Relaxed structures from a DFT study of the step O-H* + ZnEt2 → O-ZnEt* + C2H6 on hydroxylated monoclinic HfO2(-111), with 2.3 terminal OH and 2.3 bridging OH per nm²

They can include metastable forms, forms that only their symmetry keeps from distorting, and reference structures, such as a clean host or a free molecule. Many lattices were held, and may come from another functional. Learned potentials proposed many of the starting structures, and made any amorphous part.

A slab (2 C, 16 H, 36 Hf, 78 O and 1 Zn atoms), relaxed in r2SCAN+rVV10 with the first 45 atoms held:
133
Lattice="11.8704 0 0 -4.9449 11.0328 0 0 0 24" pbc="T T F"
H 5.751 0.775 4.754
H 0.148 4.439 4.75
H 6.411 8.122 4.751
O 6.536 0.742 5.306
O 0.933 4.409 5.303
O 7.196 8.091 5.304
H 7.313 2.317 5.539
H 1.708 5.995 5.537
H -3.897 9.674 5.537
O 7.827 3.063 5.944
O 2.221 6.74 5.943
O -3.384 10.418 5.944
O 10.59 0.437 6.467
O 4.985 4.115 6.467
O -0.62 7.793 6.467
O 4.18 0.523 6.641
O -1.425 4.201 6.641
O 4.84 7.878 6.641
Hf 9.5 2.307 7.013
Hf 3.895 5.984 7.013
Hf -1.71 9.662 7.013
O 1.743 1.992 7.059
O 8.008 5.67 7.058
O 2.403 9.348 7.057
Hf 6.26 0.164 7.235
Hf 3.756 2.563 7.218
Hf 0.655 3.841 7.234
Hf -1.849 6.241 7.217
Hf 6.92 7.519 7.234
Hf 4.416 9.918 7.217
O 8.253 0.694 7.278
O 2.648 4.372 7.278
O -2.957 8.05 7.277
Hf 0.508 0.409 7.537
Hf 6.774 4.087 7.537
Hf 1.168 7.764 7.537
O 5.817 2.116 7.938
O 0.213 5.793 7.937
O 6.478 9.47 7.937
O -0.556 2.245 8.128
O 5.71 5.923 8.128
O 0.104 9.6 8.128
O 8.502 3.201 8.478
O 2.897 6.879 8.478
O -2.708 10.556 8.478
O 3.697 2.764 9.185
O -1.903 6.449 9.187
O 4.362 10.125 9.184
O 6.611 0.147 9.533
O 1.004 3.832 9.533
O 7.276 7.511 9.534
O 0.205 0.298 9.687
O 6.47 3.974 9.687
O 0.866 7.652 9.69
Hf 5.491 1.978 10.044
Hf -0.115 5.66 10.048
Hf 6.15 9.334 10.042
Hf -0.271 2.28 10.29
Hf 5.997 5.959 10.285
Hf 0.393 9.63 10.294
O 4.226 0.411 10.368
O 9.625 1.682 10.43
O -1.384 4.093 10.362
O 4.019 5.36 10.426
O 4.884 7.768 10.35
O -1.588 9.039 10.43
Hf 8.51 3.496 10.504
Hf 2.91 7.171 10.509
Hf -2.698 10.854 10.497
Hf 8.36 0.114 10.735
Hf 2.752 3.797 10.732
Hf -2.848 7.469 10.742
O 1.763 1.8 11.097
O 8.027 5.479 11.095
O 2.434 9.149 11.102
O 7.237 1.945 11.25
O 1.629 5.628 11.26
O -3.975 9.309 11.26
O 4.541 3.005 11.588
O -1.058 6.682 11.606
O 5.207 10.352 11.595
O -0.28 2.55 12.32
O 5.981 6.234 12.313
O 0.388 9.878 12.322
O 8.796 3.526 12.666
O 3.205 7.204 12.679
O -2.412 10.891 12.659
O 2.417 3.658 12.828
O -3.179 7.347 12.843
O 3.086 11.006 12.833
Hf 1.464 1.697 13.253
Hf 7.697 5.364 13.256
Hf 2.141 9.03 13.262
O 5.591 1.387 13.473
Hf 7.587 1.925 13.538
O -0.024 5.078 13.51
Hf 1.987 5.61 13.549
O 6.27 8.762 13.517
Hf -3.619 9.308 13.515
Hf 4.485 3.207 13.553
Hf -1.113 6.892 13.577
Hf 5.15 10.565 13.56
O 0.236 0.11 13.725
O 6.495 3.751 13.724
Hf -1.271 3.47 13.779
Hf 5.046 7.131 13.821
O 0.902 7.451 13.756
Hf -0.594 10.825 13.77
O 9.658 1.57 14.149
O 4.047 5.234 14.147
O -1.56 8.941 14.138
O 3.259 1.659 14.317
O -2.376 5.346 14.326
O 3.932 9.016 14.332
O 0.41 2.717 14.84
O 6.678 6.347 14.811
O 1.073 10.07 14.841
H 0.926 3.473 15.237
H 1.588 10.823 15.241
O 7.293 1.342 15.469
O 1.698 5.003 15.474
O -3.85 8.895 15.549
H 8.084 1.3 16.015
H 2.493 4.948 16.013
Zn 7.931 6.881 16.114
H -3.069 9.152 16.052
H -0.876 6.087 16.272
H -1.067 7.842 16.489
C -1.184 6.868 16.982
C -2.607 6.629 17.505
H -0.433 6.838 17.78
H 9.19 5.63 17.944
H -2.825 7.335 18.315

A slab (2 C, 16 H, 36 Hf, 78 O and 1 Zn atoms), relaxed in rev-vdW-DF2 with the first 45 atoms held:
133
Lattice="11.8704 0 0 -4.9449 11.0328 0 0 0 24" pbc="T T F"
H 5.751 0.775 4.754
H 0.148 4.439 4.75
H 6.411 8.122 4.751
O 6.536 0.742 5.306
O 0.933 4.409 5.303
O 7.196 8.091 5.304
H 7.313 2.317 5.539
H 1.708 5.995 5.537
H -3.897 9.674 5.537
O 7.827 3.063 5.944
O 2.221 6.74 5.943
O -3.384 10.418 5.944
O 10.59 0.437 6.467
O 4.985 4.115 6.467
O -0.62 7.793 6.467
O 4.18 0.523 6.641
O -1.425 4.201 6.641
O 4.84 7.878 6.641
Hf 9.5 2.307 7.013
Hf 3.895 5.984 7.013
Hf -1.71 9.662 7.013
O 1.743 1.992 7.059
O 8.008 5.67 7.058
O 2.403 9.348 7.057
Hf 6.26 0.164 7.235
Hf 3.756 2.563 7.218
Hf 0.655 3.841 7.234
Hf -1.849 6.241 7.217
Hf 6.92 7.519 7.234
Hf 4.416 9.918 7.217
O 8.253 0.694 7.278
O 2.648 4.372 7.278
O -2.957 8.05 7.277
Hf 0.508 0.409 7.537
Hf 6.774 4.087 7.537
Hf 1.168 7.764 7.537
O 5.817 2.116 7.938
O 0.213 5.793 7.937
O 6.478 9.47 7.937
O -0.556 2.245 8.128
O 5.71 5.923 8.128
O 0.104 9.6 8.128
O 8.502 3.201 8.478
O 2.897 6.879 8.478
O -2.708 10.556 8.478
O 3.693 2.763 9.198
O -1.909 6.447 9.2
O 4.357 10.124 9.198
O 6.616 0.148 9.548
O 1.009 3.831 9.546
O 7.279 7.511 9.546
O 0.205 0.295 9.702
O 6.47 3.971 9.703
O 0.867 7.649 9.704
Hf 5.491 1.977 10.058
Hf -0.114 5.657 10.059
Hf 6.15 9.333 10.056
Hf -0.268 2.28 10.315
Hf 6 5.958 10.309
Hf 0.395 9.63 10.317
O 4.222 0.41 10.387
O 9.625 1.677 10.447
O -1.386 4.091 10.381
O 4.02 5.355 10.444
O 4.881 7.767 10.372
O -1.588 9.033 10.444
Hf 8.504 3.491 10.523
Hf 2.903 7.165 10.526
Hf -2.704 10.846 10.516
Hf 8.359 0.109 10.767
Hf 2.751 3.791 10.765
Hf -2.852 7.465 10.771
O 1.763 1.795 11.13
O 8.026 5.476 11.128
O 2.431 9.147 11.134
O 7.233 1.94 11.288
O 1.625 5.621 11.294
O -3.98 9.301 11.294
O 4.547 2.999 11.624
O -1.054 6.678 11.634
O 5.211 10.347 11.63
O -0.288 2.541 12.359
O 5.976 6.227 12.351
O 0.377 9.87 12.361
O 8.801 3.524 12.704
O 3.206 7.198 12.713
O -2.409 10.88 12.697
O 2.418 3.649 12.873
O -3.179 7.339 12.885
O 3.085 10.999 12.878
Hf 1.465 1.686 13.3
Hf 7.702 5.361 13.307
Hf 2.139 9.023 13.308
O 5.592 1.376 13.52
O -0.022 5.066 13.547
Hf 7.589 1.92 13.595
Hf 4.484 3.195 13.601
Hf 1.988 5.604 13.603
Hf -1.115 6.881 13.613
O 6.271 8.751 13.566
Hf -3.617 9.299 13.579
Hf 5.148 10.554 13.607
O 0.235 0.103 13.784
Hf -1.27 3.458 13.84
O 6.496 3.746 13.786
O 0.9 7.444 13.816
Hf -0.595 10.811 13.834
Hf 5.039 7.12 13.874
O 9.655 1.561 14.215
O 4.042 5.225 14.213
O -1.558 8.924 14.211
O 3.258 1.647 14.384
O -2.368 5.341 14.398
O 3.929 9.004 14.396
O 0.416 2.71 14.902
O 6.672 6.336 14.868
O 1.08 10.062 14.905
H 0.937 3.48 15.303
H 1.599 10.83 15.308
O 7.285 1.329 15.537
O 1.683 4.994 15.54
O -3.855 8.895 15.622
H 8.081 1.286 16.092
H 2.48 4.945 16.095
H -3.062 9.15 16.129
Zn 7.85 6.868 16.253
H -0.982 6.081 16.578
H -1.161 7.831 16.864
C -1.323 6.834 17.312
C -2.783 6.598 17.734
H 8.968 5.582 18.144
H -0.628 6.759 18.167
H -3.063 7.295 18.543

A slab (2 C, 16 H, 36 Hf, 78 O and 1 Zn atoms), relaxed in PBEsol with the first 45 atoms held:
133
Lattice="11.8704 0 0 -4.9449 11.0328 0 0 0 24" pbc="T T F"
H 5.751 0.775 4.754
H 0.148 4.439 4.75
H 6.411 8.122 4.751
O 6.536 0.742 5.306
O 0.933 4.409 5.303
O 7.196 8.091 5.304
H 7.313 2.317 5.539
H 1.708 5.995 5.537
H -3.897 9.674 5.537
O 7.827 3.063 5.944
O 2.221 6.74 5.943
O -3.384 10.418 5.944
O 10.59 0.437 6.467
O 4.985 4.115 6.467
O -0.62 7.793 6.467
O 4.18 0.523 6.641
O -1.425 4.201 6.641
O 4.84 7.878 6.641
Hf 9.5 2.307 7.013
Hf 3.895 5.984 7.013
Hf -1.71 9.662 7.013
O 1.743 1.992 7.059
O 8.008 5.67 7.058
O 2.403 9.348 7.057
Hf 6.26 0.164 7.235
Hf 3.756 2.563 7.218
Hf 0.655 3.841 7.234
Hf -1.849 6.241 7.217
Hf 6.92 7.519 7.234
Hf 4.416 9.918 7.217
O 8.253 0.694 7.278
O 2.648 4.372 7.278
O -2.957 8.05 7.277
Hf 0.508 0.409 7.537
Hf 6.774 4.087 7.537
Hf 1.168 7.764 7.537
O 5.817 2.116 7.938
O 0.213 5.793 7.937
O 6.478 9.47 7.937
O -0.556 2.245 8.128
O 5.71 5.923 8.128
O 0.104 9.6 8.128
O 8.502 3.201 8.478
O 2.897 6.879 8.478
O -2.708 10.556 8.478
O 3.7 2.769 9.185
O -1.903 6.453 9.186
O 4.363 10.13 9.185
O 6.613 0.152 9.535
O 1.006 3.835 9.534
O 7.276 7.513 9.533
O 0.209 0.299 9.686
O 6.475 3.976 9.686
O 0.87 7.653 9.687
Hf 5.491 1.975 10.038
Hf -0.116 5.656 10.039
Hf 6.151 9.331 10.036
Hf -0.266 2.284 10.292
Hf 6.002 5.963 10.287
O 4.881 7.768 10.343
Hf 0.397 9.636 10.293
O 4.222 0.412 10.358
O 9.628 1.686 10.442
O -1.386 4.093 10.352
O 4.023 5.364 10.437
O -1.585 9.042 10.437
Hf 8.507 3.499 10.507
Hf 2.905 7.174 10.51
Hf -2.703 10.853 10.502
Hf 8.363 0.118 10.739
Hf 2.755 3.801 10.736
Hf -2.849 7.476 10.745
O 1.759 1.801 11.103
O 8.022 5.482 11.104
O 2.428 9.153 11.106
O 7.238 1.948 11.257
O 1.629 5.628 11.262
O -3.977 9.306 11.261
O 4.544 3.002 11.585
O -1.059 6.68 11.596
O 5.208 10.344 11.595
O -0.281 2.563 12.321
O 5.988 6.256 12.316
O 0.387 9.897 12.321
O 8.8 3.538 12.674
O 3.202 7.208 12.678
O -2.412 10.889 12.667
O 2.424 3.662 12.824
O -3.173 7.354 12.843
O 3.093 11.013 12.83
Hf 1.463 1.7 13.26
Hf 7.703 5.373 13.269
Hf 2.135 9.039 13.266
O 5.596 1.4 13.488
Hf 7.594 1.934 13.533
Hf 4.485 3.209 13.549
O -0.021 5.088 13.511
Hf 1.989 5.616 13.538
Hf -3.611 9.311 13.528
Hf -1.114 6.894 13.564
O 6.277 8.772 13.555
Hf 5.15 10.567 13.558
O 0.236 0.114 13.733
O 6.498 3.757 13.733
Hf -1.26 3.474 13.792
Hf 5.04 7.137 13.82
O 0.903 7.454 13.763
Hf -0.586 10.829 13.783
O 9.657 1.576 14.159
O 4.04 5.241 14.155
O -1.545 8.94 14.154
O 3.265 1.666 14.314
O -2.363 5.362 14.338
O 3.932 9.021 14.324
O 0.425 2.738 14.833
O 6.659 6.344 14.812
O 1.089 10.093 14.834
H 0.956 3.536 15.211
H 1.62 10.888 15.212
O 7.297 1.273 15.451
O 1.69 4.937 15.452
O -3.8 8.866 15.555
H 8.113 1.202 15.974
H 2.505 4.859 15.975
H -2.947 9.047 15.993
Zn 7.809 6.894 16.192
H -1.086 6.067 16.675
H -1.249 7.811 16.986
C -1.458 6.808 17.408
C -2.937 6.595 17.734
H 8.77 5.58 18.134
H -0.811 6.709 18.299
H -3.26 7.294 18.529
